Relaxed point defects in KTlGa2S4 (C2/c)

Each is one defect in a periodic cell, named by the atoms that it adds and removes. Nearby atoms may have rearranged, and its site needn't be the most stable one. Unless it was free, the lattice is the bulk crystal's, which may come from another functional.

Tl in place of one S atom (Ga16K8S31Tl9, charge +2, atomic moments summing to 0.6 μB), loosely relaxed in r2SCAN+rVV10:
64
Lattice="0 -10.3241 0 -10.3246 0 0.0178 2.6014 0 -14.7201" pbc="T T T"
S 2.144 -3.36 -13.774
S -3.254 -8.313 -13.67
S -0.479 -5.997 -13.719
S -5.824 -0.631 -13.638
Tl -5.556 -5.986 -13.285
K 1.987 -8.499 -13.216
K -3.43 -3.049 -13.164
Tl -0.752 -0.496 -13.13
Ga 0.406 -4.223 -12.778
Ga -4.562 -9.599 -12.31
Ga -1.93 -7.072 -12.277
Ga -7.074 -1.964 -12.265
S -0.715 -3.213 -11.195
S -5.848 -3.44 -11.054
S -0.509 -8.354 -11.042
S -5.922 -8.286 -11.002
S -3.187 -5.646 -11.04
S -8.341 -0.597 -11.015
S -3.257 -0.635 -11.036
Tl -7.941 -5.516 -10.597
Ga -1.914 -9.626 -9.77
Ga -4.485 -7.004 -9.759
Ga 0.676 -1.961 -9.831
Tl -0.811 -5.961 -8.888
K -2.973 -3.069 -8.947
Tl -5.54 -0.326 -8.918
K -8.5 -8.635 -8.817
Ga -6.334 -3.467 -8.739
S -0.667 -0.705 -8.471
S -3.175 -8.301 -8.389
S -5.961 -5.848 -8.424
S -8.65 -3.501 -8.448
S 0.677 -7.127 -6.358
S -4.563 -2.016 -6.371
S -7.131 -9.744 -6.275
S -1.965 -4.574 -6.331
K -4.578 -7.151 -5.773
K 0.642 -1.957 -5.799
Tl -1.926 -9.703 -5.618
Tl -7.221 -4.648 -5.508
Ga -0.643 -5.874 -4.998
Ga -3.269 -3.266 -4.979
Ga -5.812 -0.734 -4.961
Ga -8.412 -8.421 -4.925
S 0.639 -9.796 -3.672
S -4.533 -9.676 -3.702
S -2.023 -7.151 -3.726
S -4.535 -4.647 -3.69
S 0.612 -4.484 -3.702
S -1.88 -1.982 -3.728
S -7.046 -7.152 -3.632
S -7.182 -1.978 -3.649
Ga -0.647 -8.409 -2.42
Ga -8.442 -5.859 -2.382
Ga -5.78 -3.256 -2.401
Ga -3.253 -0.726 -2.419
Tl -1.93 -4.569 -1.82
Tl -7.059 -9.77 -1.724
K -4.503 -7.175 -1.625
K -9.721 -1.925 -1.615
S -1.966 -9.713 -1.089
S -7.124 -4.536 -1.06
S -9.764 -7.083 -1.004
S -4.477 -2.019 -0.999

Tl in place of one S atom (Ga16K8S31Tl9, charge -2, atomic moments summing to 0.4 μB), loosely relaxed in r2SCAN+rVV10:
64
Lattice="0 -10.3241 0 -10.3246 0 0.0178 2.6014 0 -14.7201" pbc="T T T"
S -3.195 -8.459 -13.725
S -0.617 -5.838 -13.688
S 1.933 -3.253 -13.745
S -5.767 -0.662 -13.641
K 1.979 -8.367 -13.139
Tl -5.878 -5.787 -13.054
K -3.273 -3.133 -13.093
Tl -0.718 -0.541 -13.062
Ga -1.974 -7.106 -12.363
Ga -7.125 -1.959 -12.352
Ga -4.498 -9.654 -12.281
Ga 0.639 -4.492 -12.333
S -3.275 -5.702 -11.165
S -5.763 -3.318 -11.157
S -0.557 -8.375 -11.115
S -0.734 -3.184 -11.08
S 1.933 -0.583 -11.084
S -5.862 -8.399 -10.976
S 1.894 -5.861 -11.008
S -3.213 -0.672 -10.963
Ga -1.907 -9.602 -9.751
Ga -4.481 -7.067 -9.775
Ga -7.117 -4.492 -9.755
Ga 0.64 -1.936 -9.782
K -8.579 -8.378 -9.002
Tl -0.737 -5.805 -8.948
K -3.284 -3.219 -8.925
Tl -6.033 -0.934 -8.899
S -2.976 -8.112 -8.416
S -5.707 -5.683 -8.433
S -8.383 -3.191 -8.374
S -0.603 -0.594 -8.412
Tl -6.265 -9.115 -6.826
S 0.733 -6.821 -6.408
S -1.853 -4.438 -6.229
S -4.487 -2.096 -6.22
K -4.203 -6.707 -5.795
Tl -2.613 -9.979 -5.719
K 0.605 -1.945 -5.709
Tl -7.205 -4.677 -5.541
Ga -8.279 -8.44 -5.249
Ga -5.993 -0.682 -4.996
Ga -0.577 -5.814 -4.93
Ga -3.224 -3.266 -4.842
S 0.659 -9.735 -3.833
S -7.027 -7.102 -3.653
S -1.964 -7.131 -3.698
S -1.853 -1.971 -3.58
S -4.575 -9.741 -3.464
S -4.467 -4.641 -3.528
S -9.671 -4.462 -3.54
S -7.168 -2.047 -3.502
Ga -0.584 -8.455 -2.486
Ga -8.356 -5.875 -2.321
Ga -5.771 -3.27 -2.262
Ga -3.233 -0.716 -2.261
Tl -7.243 -9.591 -1.84
Tl -1.916 -4.571 -1.683
K -4.478 -7.187 -1.595
K -9.707 -1.845 -1.562
S -1.82 -9.732 -1.008
S -9.669 -7.194 -1.014
S -7.04 -4.626 -0.902
S -4.38 -2.112 -0.871
